Relaxed structures from a DFT study of SiH4 adsorbed on GaN(0001), with H on three in four of the top Ga atoms

They can include metastable forms and reference structures, such as a clean host or a free molecule. Learned potentials proposed many of the starting structures, and made any amorphous part.

A slab (Ga48H22N48Si), relaxed in r2SCAN+rVV10 with the first 57 atoms held:
119
Lattice="11.0056 0 0 -5.5028 9.5311 0 0 0 28" pbc="T T F"
H 1.828 0.011 5
H -0.904 1.589 5
H 1.828 3.166 5
H 7.331 3.188 5
H 4.598 4.766 5
H 7.331 6.343 5
H 1.828 6.365 5
H -0.904 7.943 5
H 1.828 9.52 5
N 7.339 0.003 6.02
N 4.586 1.589 5.953
N 10.085 1.589 6.02
N 1.836 3.18 6.02
N 7.339 3.174 6.02
N -0.917 4.766 5.953
N 4.582 4.766 6.02
N -3.667 6.357 6.02
N 1.836 6.351 6.02
N -0.921 7.943 6.02
N 4.586 7.943 5.953
N -3.667 9.528 6.02
Ga 3.708 0.068 6.603
Ga 0.917 1.589 6.64
Ga 6.341 1.589 6.603
Ga 3.708 3.109 6.603
Ga -1.795 3.245 6.603
Ga 0.839 4.766 6.603
Ga 6.42 4.766 6.64
Ga -1.795 6.286 6.603
Ga 3.708 6.422 6.603
Ga 0.917 7.943 6.64
Ga 6.341 7.943 6.603
Ga 3.708 9.463 6.603
N 3.668 0 8.559
N 9.171 0 8.559
N 0.917 1.589 8.559
N 6.42 1.589 8.559
N -1.834 3.177 8.559
N 3.668 3.177 8.559
N 0.917 4.766 8.559
N 6.42 4.766 8.559
N -1.834 6.354 8.559
N 3.668 6.354 8.559
N -4.586 7.943 8.559
N 0.917 7.943 8.559
Ga 1.834 0 9.197
Ga 7.337 0 9.197
Ga -0.917 1.589 9.197
Ga 4.586 1.589 9.197
Ga 1.834 3.177 9.197
Ga 7.337 3.177 9.197
Ga -0.917 4.766 9.197
Ga 4.586 4.766 9.197
Ga -3.668 6.354 9.197
Ga 1.834 6.354 9.197
Ga -0.917 7.943 9.197
Ga 4.586 7.943 9.197
N 1.832 0.007 11.134
N -0.91 1.591 11.134
N 1.828 3.174 11.134
N 7.337 3.184 11.134
N 4.593 4.764 11.134
N 7.336 6.347 11.134
N 1.829 6.359 11.134
N -0.911 7.939 11.134
N 1.83 9.526 11.134
N 4.586 1.589 11.167
N -0.917 4.766 11.151
N 4.586 7.943 11.163
Ga 9.158 0.026 11.773
Ga 0.917 1.59 11.824
Ga 6.45 1.592 11.777
Ga 3.651 3.202 11.777
Ga 9.166 3.165 11.785
Ga 0.93 4.767 11.785
Ga 6.421 4.765 11.824
Ga 3.653 6.329 11.773
Ga -1.842 6.365 11.785
Ga -4.556 7.942 11.773
Ga 0.916 7.942 11.824
Ga -1.847 9.504 11.777
N 9.156 0.02 13.733
N 0.918 1.589 13.736
N 6.445 1.591 13.741
N 3.654 3.198 13.741
N 9.165 3.16 13.731
N 0.936 4.769 13.731
N 6.42 4.765 13.736
N 3.659 6.332 13.733
N -1.846 6.369 13.731
N -4.562 7.946 13.733
N 0.916 7.944 13.736
N -1.845 9.508 13.741
Ga 4.586 1.589 14.009
Ga 4.585 7.943 14.004
Ga -0.917 4.766 14.138
Ga 1.821 0.023 14.49
Ga -0.897 1.59 14.478
Ga 1.815 3.165 14.481
Ga 7.336 3.2 14.482
Ga 4.612 4.766 14.49
Ga 7.329 6.336 14.478
Ga 1.823 6.371 14.478
Ga -0.897 7.932 14.482
Ga 1.821 9.508 14.49
H 7.34 0.005 16.039
H 10.083 1.579 16.028
H 1.802 3.199 16.036
H 7.371 3.194 16.036
H -0.922 4.765 16.02
H 4.58 4.766 16.039
H -3.674 6.364 16.028
H 1.846 6.354 16.027
H -0.92 7.904 16.036
H -3.666 9.526 16.039
Si -0.914 4.765 17.547
H -1.079 3.355 17.942
H 0.391 5.327 17.937
H -2.051 5.614 17.946

A slab (Ga48H22N48Si), relaxed in r2SCAN+rVV10 with the first 57 atoms held:
119
Lattice="11.0056 0 0 -5.5028 9.5311 0 0 0 28" pbc="T T F"
H 1.828 0.011 5
H -0.904 1.589 5
H 1.828 3.166 5
H 7.331 3.188 5
H 4.598 4.766 5
H 7.331 6.343 5
H 1.828 6.365 5
H -0.904 7.943 5
H 1.828 9.52 5
N 7.339 0.003 6.02
N 4.586 1.589 5.953
N 10.085 1.589 6.02
N 1.836 3.18 6.02
N 7.339 3.174 6.02
N -0.917 4.766 5.953
N 4.582 4.766 6.02
N -3.667 6.357 6.02
N 1.836 6.351 6.02
N -0.921 7.943 6.02
N 4.586 7.943 5.953
N -3.667 9.528 6.02
Ga 3.708 0.068 6.603
Ga 0.917 1.589 6.64
Ga 6.341 1.589 6.603
Ga 3.708 3.109 6.603
Ga -1.795 3.245 6.603
Ga 0.839 4.766 6.603
Ga 6.42 4.766 6.64
Ga -1.795 6.286 6.603
Ga 3.708 6.422 6.603
Ga 0.917 7.943 6.64
Ga 6.341 7.943 6.603
Ga 3.708 9.463 6.603
N 3.668 0 8.559
N 9.171 0 8.559
N 0.917 1.589 8.559
N 6.42 1.589 8.559
N -1.834 3.177 8.559
N 3.668 3.177 8.559
N 0.917 4.766 8.559
N 6.42 4.766 8.559
N -1.834 6.354 8.559
N 3.668 6.354 8.559
N -4.586 7.943 8.559
N 0.917 7.943 8.559
Ga 1.834 0 9.197
Ga 7.337 0 9.197
Ga -0.917 1.589 9.197
Ga 4.586 1.589 9.197
Ga 1.834 3.177 9.197
Ga 7.337 3.177 9.197
Ga -0.917 4.766 9.197
Ga 4.586 4.766 9.197
Ga -3.668 6.354 9.197
Ga 1.834 6.354 9.197
Ga -0.917 7.943 9.197
Ga 4.586 7.943 9.197
N 1.83 0.005 11.133
N -0.911 1.592 11.134
N 1.829 3.172 11.133
N 7.336 3.184 11.133
N 4.593 4.767 11.133
N 7.337 6.348 11.134
N 1.829 6.358 11.134
N -0.911 7.94 11.133
N 1.832 9.525 11.133
N 4.586 1.589 11.164
N -0.917 4.766 11.151
N 4.586 7.943 11.166
Ga 9.159 0.027 11.776
Ga 0.916 1.59 11.824
Ga 6.449 1.59 11.773
Ga 3.653 3.202 11.773
Ga 9.164 3.166 11.785
Ga 0.93 4.765 11.784
Ga 6.421 4.766 11.824
Ga 3.651 6.33 11.776
Ga -1.84 6.366 11.785
Ga -4.556 7.94 11.776
Ga 0.917 7.941 11.824
Ga -1.848 9.505 11.773
N 9.16 0.023 13.739
N 0.916 1.588 13.736
N 6.444 1.585 13.732
N 3.659 3.2 13.733
N 9.16 3.162 13.73
N 0.936 4.763 13.73
N 6.421 4.767 13.735
N 3.655 6.333 13.739
N -1.841 6.371 13.73
N -4.561 7.941 13.74
N 0.918 7.942 13.735
N -1.849 9.512 13.733
Ga 4.586 1.589 14.004
Ga 4.586 7.943 14.008
Ga -0.917 4.765 14.138
Ga 1.821 0.023 14.489
Ga -0.898 1.598 14.48
Ga 1.823 3.162 14.478
Ga 7.329 3.195 14.477
Ga 4.613 4.766 14.489
Ga 7.336 6.332 14.481
Ga 1.816 6.366 14.481
Ga -0.898 7.94 14.478
Ga 1.82 9.508 14.489
H 7.339 0.003 16.038
H -0.925 1.622 16.034
H 1.846 3.182 16.027
H 7.335 3.164 16.027
H -0.915 4.766 16.021
H 4.582 4.766 16.038
H -3.636 6.344 16.034
H 1.81 6.331 16.034
H -0.927 7.949 16.028
H -3.667 9.528 16.039
Si -0.919 4.759 17.549
H 0.133 3.806 17.942
H -2.271 4.321 17.94
H -0.623 6.146 17.95
